Relaxed structures: amorphous La42Si39Al19 oxide

A learned potential made each cell by melting and quenching, and set its density. DFT then relaxed only the atoms.

A cell of the glass (Al6La12O49Si11), relaxed in r2SCAN:
78
Lattice="10.4049 0 0 0 10.4049 0 0 0 10.4049" pbc="T T T"
La 5.151 9.264 0.123
La 6.379 3.113 0.151
Si 9.928 3.981 0.15
O 10.382 5.524 0.444
La 1.785 0.772 0.497
O 7.833 1.017 0.5
O 4.346 7.262 0.549
O 8.986 9.055 0.496
O 1.545 8.885 1.217
Si 8.799 0.058 1.462
O 9.05 3.529 1.493
O 6.473 5.253 1.464
O 4.421 0.346 1.669
La 8.546 6.551 1.697
O 10.262 0.632 1.8
Al 5.336 6.571 1.834
O 6.38 7.985 2.139
O 2.122 6.651 2.182
La 2.735 4.456 2.321
O 2.504 1.875 2.476
O 4.996 2.872 2.531
Si 1.552 8.09 2.636
Si 4.107 1.502 2.77
O 7.964 10.102 2.781
Si 9.578 3.768 3.053
O 0.695 4.174 3.05
O 0.002 7.805 3.195
O 4.674 5.982 3.386
O 8.505 4.869 3.558
Al 7.005 8.881 3.567
O 2.288 8.873 3.848
O 9.424 2.408 3.948
La 6.285 4.304 4.109
O 8.144 7.692 4.232
O 4.086 1.123 4.337
La 1.195 0.831 4.409
Si 9.687 7.873 4.698
O 5.881 9.238 4.845
O 7.15 2.21 5.221
La 4.01 7.684 5.193
Si 8.738 2.355 5.457
O 10.074 9.239 5.464
O 2.352 5.516 5.612
O 1.76 2.605 5.689
O 10.127 6.679 5.701
O 4.566 3.907 6.039
La 5.472 0.787 6.134
O 9.582 1.116 6.082
Al 2.792 3.915 6.18
O 9.151 3.618 6.373
O 6.751 5.088 6.516
Al 1.206 6.359 6.615
O 3.781 9.65 6.751
Si 5.259 5.015 7.11
O 4.59 6.458 7.062
Al 9.951 9.994 7.152
O 1.998 7.812 7.313
O 1.298 10.397 7.394
La 8.712 5.71 7.66
Si 2.505 9.332 7.683
La 0.347 2.685 7.799
O 2.695 3.566 7.952
O 0.594 5.442 7.959
O 9.46 8.491 8.135
O 9.406 0.685 8.537
O 6.468 1.686 8.574
O 5.084 4.384 8.656
Al 7.789 0.753 9.127
O 7.172 9.458 9.056
Si 3.6 3.812 9.269
O 2.919 9.375 9.27
O 8.817 3.886 9.353
Si 8.452 8.494 9.415
O 7.998 6.982 9.711
O 3.975 2.507 10.126
La 1.991 6.971 10.066
O 0.717 2.919 10.242
O 3.002 4.903 10.306

A cell of the glass (Al5La13O51Si12), relaxed in r2SCAN:
81
Lattice="10.5805 0 0 0 10.5805 0 0 0 10.5805" pbc="T T T"
O 9.09 1.387 0.762
Si 4.807 5.703 0.766
O 1.81 8.14 0.773
Si 7.681 2.254 0.948
O 5.7 9.28 1.159
O 2.367 3.192 1.286
O 9.864 4.958 1.398
La 8.35 9.677 1.437
O 6.574 1.174 1.47
La 0.822 1.495 1.588
O 4.742 4.297 1.623
O 4.657 6.885 1.895
O 7.942 3.369 2.115
O 7.365 7.541 2.108
Si 5.824 8.003 2.155
Si 1.597 8.91 2.163
O 0.177 9.75 2.248
Si 3.404 3.67 2.403
O 2.741 10.031 2.419
Al 9.519 4.206 2.992
La 4.876 0.246 3.143
O 3.994 2.415 3.24
O 0.168 2.902 3.386
O 2.805 4.741 3.432
O 1.535 7.728 3.362
O 8.336 9.644 3.645
O 9.913 5.962 3.732
O 5.435 8.516 3.661
La 6.229 3.619 3.931
O 6.112 5.869 4.297
Si 0.509 6.88 4.368
La 3.884 6.683 4.465
La 7.824 7.345 4.494
O 8.521 3.914 4.648
La 10.122 10.379 4.876
O 6.563 1.444 4.964
O 1.69 0.504 5.317
O 10.283 7.988 5.295
La 1.778 3.436 5.361
O 1.436 6.032 5.399
O 4.417 4.052 5.605
O 4.509 0.228 5.714
O 3.234 8.453 6.037
Si 5.99 0.65 6.233
Si 8.792 4.218 6.23
Al 2.924 10.186 6.17
O 8.335 5.756 6.531
O 10.361 4.074 6.645
O 6.865 9.875 6.657
Si 4.319 4.736 7.046
O 4.608 6.35 6.984
O 9.344 0.014 7.126
O 7.966 3.214 7.256
O 2.769 4.518 7.457
La 0.025 6.528 7.522
Al 3.696 7.826 7.631
O 5.872 1.44 7.684
Si 8.131 9.676 7.733
O 8.535 8.115 7.783
O 1.49 1.982 7.972
O 2.817 10.216 7.954
O 5.397 4.194 8.172
Al 6.596 2.916 8.326
La 6.876 6.48 8.525
O 2.214 7.438 8.483
O 5.044 8.368 8.648
La 9.67 1.743 8.791
Si 2.104 0.76 8.878
O 7.733 10.228 9.217
O 9.019 5.521 9.341
La 2.424 3.673 9.556
La 5.241 10.38 9.606
O 3.335 1.353 9.798
O 0.848 0.418 9.868
O 7.294 2.675 9.948
O 0.849 5.797 9.919
O 0.071 3.421 10.042
Al 2.138 6.966 10.159
Si 10.095 4.943 10.42
O 3.455 5.804 10.453
O 6.14 5.869 10.534

A cell of the glass (Al6La12O51Si12), relaxed in r2SCAN:
81
Lattice="10.5302 0 0 0 10.5302 0 0 0 10.5302" pbc="T T T"
O 2.767 3.59 0.032
Al 4.515 3.806 0.157
O 2.377 7.19 0.154
O 3.968 0.563 0.252
La 1.804 10.116 0.414
O 7.631 6.409 0.504
O 10.416 6.63 0.543
O 6.545 1.035 0.71
Si 7.815 2.052 0.725
Al 4.1 7.081 0.667
O 7.516 3.623 0.961
O 4.546 5.372 1.061
La 8.961 8.534 1.219
Si 5.039 1.141 1.3
Si 1.24 7.053 1.342
O 4.703 2.706 1.627
O 8.883 1.424 1.744
O 0.288 3.657 1.743
O 3.862 8.353 1.906
O 0.819 8.521 1.913
Al 10.197 2.236 2.541
La 2.506 3.973 2.575
O 1.69 6.186 2.63
O 5.039 0.177 2.67
O 0.844 0.929 2.752
La 6.455 4.979 2.805
Si 4.118 9.376 3.081
O 7.011 7.094 3.555
O 2.717 10.055 3.558
O 7.142 2.799 3.696
O 9.275 8.293 3.683
Si 1.746 0.748 4.11
O 4.522 4.434 4.083
O 9.861 2.763 4.214
O 2.319 2.242 4.39
O 4.755 8.657 4.369
Si 7.902 7.989 4.55
La 0.798 7.796 4.646
Si 8.346 3.072 4.739
La 6.07 0.919 5.102
O 7.385 9.45 5.102
O 8.248 4.637 5.171
O 1.124 0.151 5.495
Si 4.347 4.19 5.683
Si 4.19 8.662 5.921
O 8.046 2.12 6.009
O 8.347 7.267 5.977
O 2.787 7.867 6.019
O 2.814 4.556 6.058
O 0.251 5.749 6.086
O 4.938 2.75 6.204
La 0.997 3.311 6.292
O 4.161 10.233 6.263
Al 9.02 5.679 6.388
O 5.373 5.215 6.519
O 5.297 7.881 6.863
O 0.232 8.515 6.969
Al 0.941 10.107 7.233
La 8.185 9.527 7.404
O 6.484 0.638 7.522
Si 5.159 6.422 7.604
O 10.099 0.598 7.783
La 6.954 3.296 7.781
O 8.785 4.852 7.934
La 1.651 6.726 7.978
O 2.39 2.435 8.067
La 4.258 0.911 8.299
O 3.798 6.286 8.418
O 2.136 9.99 8.55
O 6.451 6.216 8.588
O 0.881 4.368 8.856
O 5.28 3.083 9.331
Si 1.747 3.098 9.403
O 7.806 8.403 9.428
Al 9.948 1.021 9.472
O 8.514 2.05 9.734
Si 6.81 7.197 9.867
O 0.806 1.924 10.067
La 9.405 4.686 10.353
O 5.413 7.813 10.361
O 10.042 10.059 10.381

A cell of the glass (Al6La12O49Si11), relaxed in r2SCAN:
78
Lattice="10.4049 0 0 0 10.4049 0 0 0 10.4049" pbc="T T T"
O 3.394 8.832 0.002
O 6.844 6.867 0.425
Al 8.521 7.297 0.66
Si 3.425 7.353 0.742
Si 8.781 0.041 0.895
O 4.896 2.093 0.991
O 1.364 3.93 0.975
O 1.84 7.172 1.112
O 9.23 8.865 1.248
O 7.324 0.431 1.352
O 7.283 3.822 1.611
O 9.82 0.962 1.83
O 9.337 6.194 1.762
O 4.432 7.509 2.02
La 9.745 3.779 2.074
O 1.736 10.103 2.087
La 2.98 3.059 2.266
La 6.331 5.907 2.712
Si 0.599 0.531 2.904
La 6.533 1.733 2.993
La 0.362 7.567 3.011
O 4.21 4.919 3.196
La 3.791 9.351 3.26
O 1.092 1.957 3.482
O 7.608 7.622 3.657
O 6.062 9.822 3.753
O 4.196 1.59 3.962
O 8.51 2.666 4.033
O 0.095 9.855 4.012
O 1.863 4.444 4.098
O 2.648 7.019 4.164
Si 3.14 5.438 4.32
Si 7.014 8.799 4.58
O 6.667 4.449 4.786
O 9.358 4.917 4.886
Si 8.131 3.821 5.107
O 0.157 7.711 5.437
O 8.117 9.621 5.443
Si 4.236 1.073 5.538
O 3.591 9.981 5.48
O 5.995 8.047 5.683
Al 9.893 9.585 5.708
La 0.795 2.978 5.834
O 3.754 5.347 5.846
Al 9.906 6.153 6.059
O 5.666 1.487 6.196
O 10.099 0.909 6.331
O 3.137 1.979 6.474
O 8.072 3.262 6.64
La 2.538 7.365 6.633
O 0.766 5.283 6.894
La 5.653 4.046 6.994
O 8.568 6.626 7.053
Si 5.873 7.997 7.287
O 9.712 9.075 7.523
La 8.104 0.87 7.597
O 4.488 8.699 7.743
O 5.691 6.501 7.857
Si 8.7 7.9 8.006
O 7.199 8.642 8.041
Si 2.89 1.935 8.133
O 1.652 2.931 8.282
O 1.587 7.426 8.599
O 2.677 0.394 8.66
O 4.295 2.504 8.812
Al 4.045 9.714 9.077
O 6.308 4.595 9.312
La 0.788 5.031 9.369
O 5.415 0.219 9.469
O 6.918 2.217 9.471
O 9.247 7.404 9.461
Al 5.739 6.177 9.63
O 9.208 0.229 9.752
La 0.876 9.125 9.82
Si 5.403 1.758 9.896
O 9.216 4.023 10.087
Al 7.502 3.732 10.237
O 4.072 6.218 10.183

A cell of the glass (Al5La13O51Si12), relaxed in r2SCAN:
81
Lattice="10.5805 0 0 0 10.5805 0 0 0 10.5805" pbc="T T T"
O 1.813 6.781 0.069
O 7.576 9.252 0.087
O 1.574 9.254 0.502
La 2.043 1.024 0.729
O 10.43 2.249 0.82
O 2.861 3.314 1.098
La 0.817 4.745 1.138
Si 8.87 2.157 1.293
O 5.573 7.769 1.254
O 5.517 4.094 1.702
O 5.431 0.689 1.872
O 8.224 3.484 2.045
O 8.53 0.75 2.064
Si 3.895 3.977 2.15
La 9.411 8.703 2.079
La 2.313 7.717 2.299
O 0.216 6.738 2.369
O 7.762 6.88 2.397
O 3.271 5.414 2.621
Si 6.415 7.738 2.657
Al 6.938 0.426 2.781
O 2.84 0.469 2.867
Al 6.675 3.477 2.96
O 7.004 9.254 3.078
Al 4.414 1.216 3.324
O 0.267 3.997 3.29
O 0.702 9.294 3.321
O 4.12 2.987 3.45
O 6.619 1.879 3.741
O 5.406 7.326 3.826
Al 1.54 0.083 4.007
La 9.137 5.643 4.118
O 0.604 1.495 4.262
O 6.845 4.5 4.362
Si 0.294 3.026 4.599
O 4.629 0.362 4.86
O 8.861 7.802 4.999
La 4.597 5.309 5.072
O 9.429 3.264 5.329
O 2.217 9.861 5.436
O 1.456 3.631 5.623
O 0.418 6.119 5.646
La 6.522 8.534 5.69
O 7.694 0.102 5.775
La 7.251 2.649 6.023
Si 3.645 10.408 6.047
La 0.059 8.39 6.316
Si 1.315 5.03 6.453
O 5.439 6.751 6.557
O 5.275 3.762 6.744
O 2.764 5.697 6.693
O 4.426 9.247 6.813
O 3.27 1.073 7.018
Si 8.395 10.51 7.214
O 9.985 0.147 7.285
O 0.465 4.645 7.84
O 8.094 9.005 7.798
O 8.423 4.171 7.953
O 9.388 6.757 8.045
O 7.711 1.109 8.101
La 3.892 7.311 8.186
Si 4.786 3.86 8.294
O 3.269 3.284 8.397
Si 9.603 5.208 8.419
O 1.495 8.241 8.442
Si 2.921 1.701 8.451
La 9.816 2.194 8.738
O 1.4 1.585 8.981
O 4.953 5.282 9.047
O 5.801 2.903 9.146
Al 8.606 7.945 9.154
O 5.24 8.86 9.521
O 3.741 0.96 9.65
O 7.212 6.972 9.777
La 6.058 0.697 9.951
O 9.633 4.894 10.029
Si 1.078 8.107 9.994
O 10.015 8.191 10.208
La 7.023 4.562 10.282
O 8.036 2.18 10.476
Si 6.347 8.2 10.453

A cell of the glass (Al6La12O49Si11), relaxed in r2SCAN:
78
Lattice="10.4049 0 0 0 10.4049 0 0 0 10.4049" pbc="T T T"
O 3.593 8.524 0.121
O 7.55 1.307 0.183
Al 3.148 6.815 0.238
O 4.808 6.053 0.275
Si 5.061 9.175 0.391
O 2.979 4.203 0.65
O 10.082 10.064 0.635
O 5.598 3.289 0.674
O 4.83 0.378 0.785
Al 6.032 1.699 1.052
La 1.851 0.683 1.684
O 7.846 6.295 1.822
O 5.686 8.575 1.834
O 2.688 6.425 1.952
O 1.124 3.221 2.055
La 8.325 10.136 2.244
Al 2.377 4.623 2.317
O 6.589 1.243 2.726
La 5.275 6.191 2.688
O 9.119 4.112 2.946
O 2.683 9.376 2.868
O 9.82 1.494 2.962
Si 10.358 3.047 3.17
Si 8.31 5.543 3.165
O 3.882 4.172 3.274
O 3.267 1.583 3.467
La 4.762 10.033 3.612
O 1.38 5.104 3.81
La 1.685 7.513 3.837
O 9.958 9.029 3.758
O 6.953 5.028 3.882
O 9.165 6.569 4.147
Si 3.77 2.901 4.283
O 7.386 8.675 4.348
La 7.44 2.698 4.616
O 4.073 7.181 4.578
Si 8.878 8.133 4.648
O 0.252 2.974 4.774
O 5.171 2.445 5.022
La 0.128 0.552 5.514
Al 1.369 4.358 5.478
O 8.321 0.832 5.623
O 2.824 3.266 5.565
O 2.146 9.226 5.848
O 2.28 5.975 6.114
Si 3.824 6.507 6.057
O 4.825 9.957 6.071
O 9.33 8.358 6.196
O 4.986 5.39 6.349
O 7.554 4.387 6.648
Si 3.498 9.251 6.729
O 0.245 4.52 6.942
La 7.117 9.322 7.087
Si 6.373 5.407 7.248
O 3.912 7.73 7.167
O 1.36 1.455 7.346
La 4.453 2.103 7.317
O 6.911 6.93 7.399
Al 9.025 4.226 7.696
La 0.406 6.925 7.897
O 6.588 1.343 8.059
O 3.279 10.237 8.054
Si 1.817 0.455 8.506
O 8.817 0.163 8.637
O 8.877 2.749 8.632
O 3.667 3.608 8.698
O 6.045 4.833 8.735
O 0.815 9.561 8.68
O 9.196 5.513 8.855
Si 7.901 1.519 9.006
La 1.506 3.776 9.442
O 9.187 8.132 9.369
O 1.913 6.273 9.487
Si 9.796 9.593 9.535
O 6.176 8.885 9.636
O 1.944 1.307 9.859
La 7.308 6.656 9.9
Al 4.637 4.327 10.076
